Relaxed crystal structures

ThPt3B (P4mm), relaxed in PBE:
{"group": "P4mm", "cell": {"a": 3.991, "c": 5.297}, "sites": [["Th", "1b", 0.5, 0.5, 0], ["Pt", "2c", 0.5, 0, 0.5486], ["Pt", "1a", 0, 0, 0.1628], ["B", "1a", 0, 0, 0.7512]]}

ThPt3B (P4mm), relaxed in r2SCAN:
{"group": "P4mm", "cell": {"a": 3.972, "c": 5.282}, "sites": [["Th", "1b", 0.5, 0.5, 0], ["Pt", "2c", 0.5, 0, 0.5484], ["Pt", "1a", 0, 0, 0.1644], ["B", "1a", 0, 0, 0.7514]]}

ThBC (C2/m), relaxed in r2SCAN:
{"group": "C2/m", "cell": {"a": 12.735, "b": 3.798, "c": 3.79, "beta": 86.14}, "sites": [["Th", "4i", 0.1416, 0, 0.2815], ["B", "4i", 0.4532, 0, 0.154], ["C", "4i", 0.3364, 0, 0.2332]]}

ThBC (Cmcm), no spin, relaxed in r2SCAN:
{"group": "Cmcm", "cell": {"a": 3.878, "b": 12.737, "c": 3.567}, "sites": [["Th", "4c", 0, 0.1414, 0.25], ["B", "4c", 0, 0.4615, 0.25], ["C", "4c", 0, 0.3405, 0.25]]}

YbB2C2 (P4/mbm), relaxed in r2SCAN:
{"group": "P4/mbm", "cell": {"a": 5.328, "c": 3.579}, "sites": [["Yb", "2a", 0, 0, 0], ["B", "4h", 0.1377, 0.6377, 0.5], ["C", "4h", 0.3385, 0.8385, 0.5]]}

ThCN (C2/m), no spin, relaxed in r2SCAN:
{"group": "C2/m", "cell": {"a": 6.922, "b": 4.008, "c": 7.385, "beta": 93.07}, "sites": [["Th", "4i", 0.1569, 0, 0.3017], ["C", "4i", 0.4738, 0, 0.0799], ["N", "4i", 0.1743, 0, 0.6215]]}

Th3C2N3 (Cm), relaxed in PBE:
{"group": "Cm", "cell": {"a": 6.945, "b": 3.9, "c": 10.324, "beta": 107.49}, "sites": [["Th", "2a", 0.375, 0, 0.2124], ["Th", "2a", 0.8431, 0, 0.5158], ["Th", "2a", 0.664, 0, 0.8199], ["N", "2a", 0.7374, 0, 0.2788], ["N", "2a", 0.4929, 0, 0.4694], ["N", "2a", 0.2744, 0, 0.718], ["C", "2a", 0.9714, 0, 0.0527], ["C", "2a", 0.0622, 0, 0.9593]]}

ThCO (C2/m), relaxed in PBE:
{"group": "C2/m", "cell": {"a": 6.911, "b": 3.943, "c": 6.849, "beta": 97.03}, "sites": [["Th", "4i", 0.3006, 0, 0.2624], ["O", "4i", 0.3463, 0, 0.6223], ["C", "4i", 0.9388, 0, 0.0695]]}

ThCH (C2/m), no spin, relaxed in r2SCAN:
{"group": "C2/m", "cell": {"a": 6.788, "b": 3.949, "c": 6.71, "beta": 95.06}, "sites": [["Th", "4i", 0.2919, 0, 0.2564], ["H", "4i", 0.3579, 0, 0.6185], ["C", "4i", 0.9402, 0, 0.0767]]}

ThCH (C2/m), relaxed in r2SCAN:
{"group": "C2/m", "cell": {"a": 7.232, "b": 3.819, "c": 6.452, "beta": 85.53}, "sites": [["Th", "4i", 0.3527, 0, 0.2344], ["H", "4i", 0.3168, 0, 0.6101], ["C", "4i", 0.0717, 0, 0.0639]]}

Th3C4N2 (C2/m), relaxed in r2SCAN:
{"group": "C2/m", "cell": {"a": 7.074, "b": 3.961, "c": 10.446, "beta": 95.93}, "sites": [["Th", "2a", 0, 0, 0], ["Th", "4i", 0.8086, 0, 0.3587], ["N", "4i", 0.8461, 0, 0.5868], ["C", "4i", 0.3271, 0, 0.1209], ["C", "4i", 0.4883, 0, 0.1916]]}

Th2(CN2)N2 (P-1), no spin, relaxed in r2SCAN:
{"group": "P-1", "cell": {"a": 3.988, "b": 4.296, "c": 6.851, "alpha": 113.04, "beta": 94.47, "gamma": 92.21}, "sites": [["Th", "2i", 0.7216, 0.6334, 0.319], ["N", "2i", 0.7475, 0.2335, 0.4792], ["N", "2i", 0.1963, 0.2507, 0.0413], ["C", "1a", 0, 0, 0]]}

ThCN (C2/c), relaxed in r2SCAN:
{"group": "C2/c", "cell": {"a": 6.907, "b": 4.019, "c": 14.713, "beta": 87.95}, "sites": [["Th", "8f", 0.3398, 0.0545, 0.1505], ["N", "8f", 0.3279, 0.0576, 0.311], ["C", "8f", 0.0152, 0.0556, 0.0389]]}
